Relaxed structures from a DFT study of these cases:
- an O vacancy near the interface of amorphous HfO2 on amorphous InGaZn4O7
- an O vacancy with added 2 H near the interface of amorphous HfO2 on amorphous InGaZn4O7

They can include metastable forms and reference structures, such as a clean host or a free molecule. Learned potentials proposed many of the starting structures, and made any amorphous part.

A periodic cell (Ga11H2Hf40In11O156Zn44), relaxed in HSE06:
264
Lattice="11 0 0 0 11 0 0 0 26.5684" pbc="T T T"
O 4.414 8.626 0.093
O 2.968 6.484 0.618
O 10.959 7.121 0.557
In 1.46 2.537 0.848
O 6.792 8.975 0.884
O 9.719 9.502 0.884
Zn 0.152 10.805 1.035
Zn 7.342 7.101 1.097
O 6.164 5.546 1.307
Zn 5.889 1.804 1.422
Zn 2.859 8.39 1.352
O 1.872 9.989 1.427
O 1.308 4.5 1.462
O 5.16 10.987 1.492
In 7.988 10.519 1.558
Zn 4.402 6.008 1.936
O 10.852 1.598 2.014
Zn 3.316 0.082 2.148
Zn 10.164 7.917 2.192
O 7.801 1.44 2.276
Zn 5.549 9.177 2.45
O 2.604 1.876 2.477
O 5.357 3.241 2.583
O 8.865 4.119 2.699
Zn 6.886 4.366 2.707
Ga 9.285 2.361 2.765
O 8.418 7.242 2.784
O 4.243 7.836 2.797
Zn 1.457 5.185 3.222
O 3.439 5.465 3.62
O 7.042 9.961 3.562
Zn 0.966 1.851 3.723
In 3.708 3.224 3.745
O 0.09 6.496 3.678
O 10.264 9.158 3.929
O 3.958 10.57 3.997
In 9.005 5.7 4.132
Zn 5.752 0.214 4.396
O 1.704 3.541 4.438
Zn 8.197 8.666 4.422
O 9.938 1.866 4.499
Ga 3.682 7.143 4.482
O 7.044 4.874 4.628
O 2.189 8.338 4.612
Zn 10.123 10.928 4.731
Ga 0.397 7.931 4.796
O 4.973 2.078 5.049
O 1.256 0.309 5.111
Ga 2.719 10.04 5.18
Zn 6.323 3.366 5.513
O 8.233 7.186 5.675
O 5.028 7.407 5.678
Zn 0.972 4.648 5.939
O 9.976 4.938 5.864
Zn 9.517 3.04 6.101
Zn 6.482 6.142 6.09
O 8.882 10.413 6.12
O 2.225 6.014 6.433
O 5.987 10.857 6.377
O 0.017 7.921 6.582
Ga 1.15 1.337 6.674
O 7.727 2.413 6.745
Zn 4.631 1.297 6.783
Zn 5.321 8.99 6.772
Ga 7.659 0.5 6.944
O 0.399 2.965 6.947
O 5.329 4.516 6.919
O 3.318 9.582 6.882
In 9.418 6.554 7.325
O 2.812 1.157 7.44
Zn 10.152 9.552 7.387
Zn 3.654 5.267 7.5
O 0.089 0.272 7.741
Zn 1.836 7.518 7.682
O 7.61 5.503 8.007
In 6.554 3.64 8.446
O 6.308 8.322 8.357
O 5.212 2.006 8.529
Ga 2.62 10.434 8.47
O 7.666 0.237 8.746
Zn 0.61 3.895 8.739
O 10.669 5.597 8.731
O 9.377 8.39 8.783
O 1.419 9.057 8.849
O 2.574 4.115 8.944
O 3.474 6.864 8.886
Zn 3.28 2.322 9.234
Ga 0.199 0.93 9.464
Zn 4.603 8.332 9.478
Zn 5.734 0.473 9.575
In 6.707 6.443 9.614
O 4.154 10.229 9.602
O 1.993 0.731 9.843
O 10.641 2.599 9.826
In 7.698 9.315 9.809
O 5.351 4.859 10.065
O 7.351 3.088 10.431
In 10.92 8.986 10.365
Zn 8.217 1.311 10.49
In 3.301 5.469 10.468
Ga 10.248 5.949 10.462
O 10.05 10.94 10.452
O 8.402 6.135 10.877
O 6.064 7.985 10.855
O 3.982 2.073 11.085
O 0.492 7.135 11.084
O 6.883 10.919 11.073
Zn 5.527 3.266 11.36
O 8.938 8.887 11.515
In 3.285 10.95 11.522
Zn 8.389 4.287 11.63
O 10.403 4.575 11.699
Zn 10.615 2.629 11.78
O 1.528 9.778 11.918
O 3.699 6.912 12.007
O 2.304 4.586 12.103
Zn 2.056 7.942 12.158
Zn 9.372 10.639 12.323
Zn 2.594 2.621 12.413
O 8.934 1.606 12.463
Ga 5.148 7.91 12.546
Zn 8.289 7.403 12.56
O 4.641 9.682 12.58
Zn 6.299 10.733 12.917
O 0.853 1.886 13.005
Zn 0.573 5.45 13.054
H 5.8 1.284 13.197
O 5.17 3.887 13.209
O 6.512 6.996 13.407
O 3.376 0.825 13.483
O 8.243 4.23 13.564
Zn 3.436 4.983 13.675
Zn 1.15 10.89 13.722
O 1.433 7.108 13.779
O 9.536 6.771 13.915
O 10.214 10.001 13.93
Zn 6.482 5.051 13.972
Ga 8.39 2.445 14.087
O 7.173 9.578 14.24
Zn 10.833 8.148 14.334
O 2.845 3.128 14.422
Hf 4.665 2.21 14.611
Zn 4.033 10.206 14.575
H 6.957 2.122 14.658
O 10.956 4.431 14.666
O 4.51 8.171 14.744
O 2.158 9.621 14.919
Hf 0.898 2.644 15.017
O 9.727 1.958 15.297
Hf 9.29 5.361 15.364
O 3.124 5.699 15.442
Hf 8.761 10.145 15.416
Hf 2.577 7.647 15.465
Hf 6.463 7.815 15.512
O 1.094 0.795 15.613
O 7.225 5.89 15.603
O 4.865 0.654 15.901
O 5.028 3.699 16.035
O 8.472 8.288 16.137
O 0.664 7.816 16.196
O 8.232 3.853 16.295
O 7.702 0.509 16.447
O 10.319 9.922 16.625
O 1.736 3.287 16.8
Hf 1.365 10.266 16.901
O 5.397 6.614 17.01
O 5.931 9.138 16.984
Hf 3.338 4.548 17.107
Hf 8.824 2.129 17.24
O 9.806 6.021 17.214
O 2.92 8.77 17.216
Hf 6.585 4.717 17.365
Hf 10.182 8 17.541
Hf 5.931 0.093 17.607
O 2.007 0.697 18.107
O 10.255 3.491 18.139
Hf 4.501 7.954 18.186
O 10.216 1.005 18.277
O 7.267 2.865 18.317
O 2.97 6.202 18.267
Hf 0.937 2.283 18.529
O 4.873 4.262 18.478
O 0.356 9.421 18.686
O 7.633 5.792 18.76
O 7.54 0.29 18.941
O 8.771 8.674 18.916
O 4.777 9.93 18.904
O 5.13 1.502 19.182
O 2.337 3.792 19.182
Hf 9.504 5.079 19.206
O 0.345 6.922 19.336
Hf 9.4 10.602 19.558
O 5.654 7.464 19.829
Hf 1.879 5.69 20.031
Hf 4.204 3.231 20.074
Hf 7.208 1.983 20.281
Hf 7.675 7.709 20.293
O 8.626 3.637 20.41
Hf 1.099 8.768 20.4
O 0.645 2.003 20.538
Hf 4.375 10.98 20.514
O 2.805 7.568 20.569
O 2.425 10.305 20.578
O 10.943 4.693 20.716
O 8.992 1.129 20.808
O 9.002 6.416 20.905
O 5.908 3.407 21.096
O 10.897 10.345 21.067
O 3.347 1.663 21.157
O 3.57 4.987 21.161
O 8.372 9.522 21.279
O 6.18 0.512 21.391
Hf 10.013 2.727 21.572
Hf 4.706 7.403 21.661
Hf 1.6 0.711 21.84
O 4.735 9.457 21.862
O 10.961 7.989 22.081
O 6.729 7.993 22.155
O 1.421 5.964 22.292
Hf 10.247 5.889 22.429
O 5.745 5.89 22.625
O 7.864 2.527 22.67
Hf 6.605 10.052 22.703
O 10.853 1.163 22.941
Hf 6.562 4.075 22.948
Hf 9.898 9.866 22.855
O 1.762 3.275 22.977
O 1.645 9.721 23.016
Hf 2.975 4.702 23.116
O 10.318 3.947 23.185
O 3.57 7.304 23.343
O 8.288 5.5 23.401
Hf 1.533 7.707 23.483
O 8.296 10.893 23.547
O 4.638 3.499 23.619
O 2.362 1.003 23.782
O 8.841 8.285 23.798
Hf 7.13 7.082 24.084
O 5.744 0.598 24.208
Hf 0.559 2.475 24.484
O 10.965 6.719 24.49
O 6.061 8.893 24.479
Hf 7.769 1.519 24.637
O 10.796 9.667 24.745
Hf 4.066 1.903 24.841
O 2.463 5.701 24.832
O 7.2 3.594 24.945
Zn 9.158 4.148 24.874
Hf 1.853 10.44 25.008
O 9.554 2.112 25.093
O 5.614 6.124 25.236
O 2.159 8.418 25.29
Hf 3.931 7.171 25.439
O 2.415 2.908 25.605
O 3.685 0.037 25.731
O 0.007 4.11 25.734
Hf 9.855 8.1 25.65
O 8.201 6.989 25.903
O 0.823 0.898 26.041
Hf 5.577 10.196 26.032
Zn 5.928 4.408 26.241
O 7.3 0.385 26.292
O 5.139 2.605 26.352
Hf 1.101 5.657 26.386

A periodic cell (Ga11Hf40In11O157Zn44), relaxed in r2SCAN:
263
Lattice="11 0 0 0 11 0 0 0 26.5684" pbc="T T T"
O 4.361 8.577 0.118
O 10.911 7.084 0.541
O 2.926 6.439 0.652
In 1.476 2.478 0.851
O 6.75 8.935 0.907
O 9.7 9.471 0.859
Zn 7.334 7.08 1.105
Zn 0.147 10.751 1.052
O 6.169 5.524 1.321
Zn 5.908 1.744 1.41
Zn 2.845 8.333 1.447
O 1.28 4.441 1.475
O 1.841 9.927 1.506
O 5.149 10.935 1.532
In 7.972 10.472 1.583
O 10.865 1.537 2.02
Zn 4.416 5.991 1.957
Zn 3.313 0.013 2.17
Zn 10.157 7.904 2.174
O 7.804 1.396 2.328
O 2.63 1.821 2.473
Zn 5.528 9.103 2.513
O 5.414 3.191 2.568
O 8.91 4.086 2.662
Zn 6.931 4.328 2.687
Ga 9.305 2.321 2.776
O 8.421 7.217 2.774
O 4.221 7.768 2.864
Zn 1.477 5.136 3.221
O 3.46 5.375 3.594
O 0.12 6.475 3.638
O 7.045 9.908 3.578
Zn 0.991 1.798 3.722
In 3.751 3.174 3.729
O 10.258 9.139 3.903
O 3.995 10.547 4.021
In 9.06 5.67 4.111
Zn 5.8 0.21 4.37
O 1.733 3.484 4.434
O 9.971 1.839 4.513
Zn 8.213 8.647 4.453
O 7.112 4.836 4.611
Ga 3.617 6.998 4.602
O 2.195 8.319 4.565
Zn 10.147 10.901 4.731
Ga 0.408 7.922 4.756
O 5.041 2.026 5.03
O 1.274 0.255 5.098
Ga 2.745 9.989 5.178
Zn 6.393 3.316 5.466
O 8.302 7.153 5.664
O 5.073 7.34 5.678
Zn 1.068 4.644 5.91
O 10.073 4.922 5.855
Zn 9.58 3.03 6.107
Zn 6.554 6.103 6.081
O 8.916 10.345 6.122
O 2.407 6.055 6.222
O 6.029 10.808 6.37
O 0.115 7.898 6.567
Ga 1.196 1.306 6.653
O 7.789 2.374 6.73
Zn 5.402 8.944 6.7
Zn 4.689 1.258 6.765
Ga 7.707 0.456 6.95
O 0.477 2.956 6.92
O 5.394 4.467 6.86
O 3.307 9.431 6.886
In 9.505 6.533 7.326
O 2.869 1.068 7.398
Zn 3.736 5.243 7.423
Zn 10.232 9.525 7.393
Zn 2.013 7.633 7.526
O 0.109 0.271 7.725
O 7.686 5.459 7.95
O 6.396 8.29 8.289
In 6.614 3.597 8.406
O 5.253 1.97 8.496
Ga 2.68 10.408 8.475
Zn 0.682 3.845 8.714
O 10.736 5.538 8.744
O 7.713 0.231 8.764
O 2.653 4.079 8.808
O 3.516 6.851 8.78
O 9.432 8.34 8.76
O 1.462 9.046 8.836
Zn 3.343 2.3 9.218
Zn 4.673 8.306 9.353
Ga 0.259 0.891 9.466
In 6.804 6.401 9.571
O 4.217 10.186 9.59
Zn 5.746 0.51 9.652
O 2.067 0.724 9.842
O 10.723 2.574 9.826
In 7.736 9.305 9.788
O 5.391 4.85 9.99
O 7.401 3.077 10.399
In 3.321 5.461 10.368
In 10.981 8.903 10.353
O 10.123 10.841 10.405
Zn 8.265 1.304 10.474
Ga 10.32 5.867 10.482
O 6.09 7.949 10.772
O 8.46 6.075 10.892
O 4.132 1.991 11.042
O 0.542 7.073 11.134
O 6.901 10.931 11.116
Zn 5.603 3.308 11.343
O 8.945 8.824 11.502
In 3.352 10.899 11.544
Zn 8.432 4.22 11.659
Zn 10.775 2.598 11.786
O 10.439 4.522 11.763
O 2.347 4.491 11.934
O 3.735 6.834 12.041
O 1.611 9.73 11.956
O 9.091 1.568 12.333
Zn 2.087 7.89 12.275
Zn 9.402 10.588 12.262
Zn 2.756 2.609 12.351
Ga 5.216 7.874 12.433
Zn 8.357 7.348 12.584
O 4.72 9.622 12.603
O 1.041 1.757 12.942
Zn 6.353 10.744 12.977
O 5.157 3.961 13.125
Zn 0.387 5.531 13.178
Zn 3.476 5.12 13.43
O 6.534 7.021 13.401
O 3.749 0.803 13.498
O 8.182 4.068 13.573
Zn 1.063 10.781 13.736
O 6.56 1.578 13.803
Ga 8.296 2.246 13.937
Zn 6.475 5.046 13.949
O 9.6 6.631 13.925
O 1.425 7.058 13.864
O 10.212 9.935 13.875
O 7.226 9.57 14.269
O 2.953 3.128 14.356
Zn 10.82 8.12 14.436
Zn 3.965 10.13 14.627
Hf 4.805 2.204 14.652
O 10.888 4.232 14.675
Hf 1.113 2.648 14.923
O 4.469 8.22 14.964
O 2.069 9.575 14.991
O 9.389 1.529 15.247
O 3.225 5.67 15.227
Hf 9.26 5.222 15.43
Hf 8.789 10.3 15.39
O 7.274 5.878 15.543
Hf 6.526 7.862 15.495
O 1.059 0.836 15.59
Hf 2.553 7.555 15.684
O 5.144 3.763 16.02
O 4.734 0.761 16.078
O 8.475 8.325 16.145
O 8.139 3.703 16.243
O 0.596 7.654 16.261
O 7.526 0.493 16.471
O 10.339 9.874 16.549
O 1.769 3.352 16.751
Hf 3.371 4.63 16.945
O 5.571 6.669 17.022
O 5.939 9.199 16.986
Hf 1.344 10.35 16.963
Hf 8.703 2.037 17.34
Hf 6.554 4.822 17.332
O 9.657 5.966 17.26
O 2.884 8.993 17.312
Hf 10.089 7.989 17.532
Hf 5.864 0.156 17.619
O 3.013 6.489 17.638
O 2.025 0.814 18.114
Hf 4.544 8.062 18.085
O 10.255 0.986 18.2
O 10.172 3.46 18.188
O 4.82 4.39 18.435
Hf 0.933 2.389 18.483
O 7.516 3.293 18.584
O 0.257 9.49 18.701
O 7.518 5.991 18.829
O 7.646 0.651 18.869
O 8.685 8.792 18.902
O 4.828 9.973 18.962
O 5.169 1.603 19.195
O 2.271 3.965 19.152
Hf 9.155 4.881 19.279
O 0.438 7.013 19.346
Hf 9.431 10.659 19.573
O 5.53 7.506 19.807
Hf 4.169 3.311 20.032
Hf 1.66 5.657 20.222
Hf 7.599 7.712 20.217
Hf 1.085 8.775 20.376
Hf 4.371 0.032 20.531
O 0.711 2.025 20.491
Hf 7.207 2.069 20.456
O 2.729 7.508 20.634
O 2.427 10.329 20.556
O 10.844 4.698 20.69
O 9.057 1.24 20.834
O 8.538 3.733 20.834
O 8.963 6.46 20.875
O 3.342 1.724 21.145
O 5.828 3.51 21.104
O 10.89 10.375 21.077
O 3.476 4.963 21.219
O 8.34 9.591 21.282
O 6.196 0.49 21.369
Hf 10.172 2.761 21.597
Hf 4.634 7.421 21.661
Hf 1.618 0.719 21.841
O 4.682 9.488 21.889
O 6.692 7.998 22.114
O 10.935 7.987 22.057
O 1.31 5.888 22.332
Hf 10.077 5.935 22.501
O 5.671 5.917 22.638
O 7.533 2.375 22.741
Hf 6.583 10.029 22.696
Hf 9.851 9.846 22.83
O 10.844 1.171 22.934
O 1.633 3.2 22.914
Hf 6.487 4.089 22.995
O 1.642 9.697 23.004
Hf 2.886 4.614 23.147
O 10.237 3.964 23.238
O 8.192 5.479 23.404
O 3.511 7.293 23.364
Hf 1.489 7.686 23.469
O 8.258 10.837 23.616
O 4.572 3.477 23.652
O 8.834 8.19 23.724
O 2.385 0.964 23.774
Hf 7.048 7.08 24.071
O 5.674 0.551 24.24
Hf 0.491 2.442 24.523
O 10.905 6.69 24.479
O 6.035 8.875 24.487
Hf 7.685 1.489 24.661
O 10.753 9.643 24.718
O 2.401 5.654 24.844
Hf 4.05 1.849 24.86
Zn 9.106 4.112 24.947
O 7.185 3.6 25.006
Hf 1.824 10.4 24.992
O 9.502 2.058 25.081
O 5.559 6.087 25.245
O 2.092 8.383 25.299
Hf 3.866 7.124 25.461
O 2.364 2.899 25.567
Hf 9.816 8.074 25.632
O 3.625 0.006 25.797
O 10.942 4.074 25.769
O 8.142 6.997 25.885
O 0.794 0.854 26.038
Hf 5.523 10.149 26.068
O 7.22 0.38 26.347
Zn 5.892 4.386 26.284
O 5.103 2.579 26.373
Hf 1.061 5.613 26.416
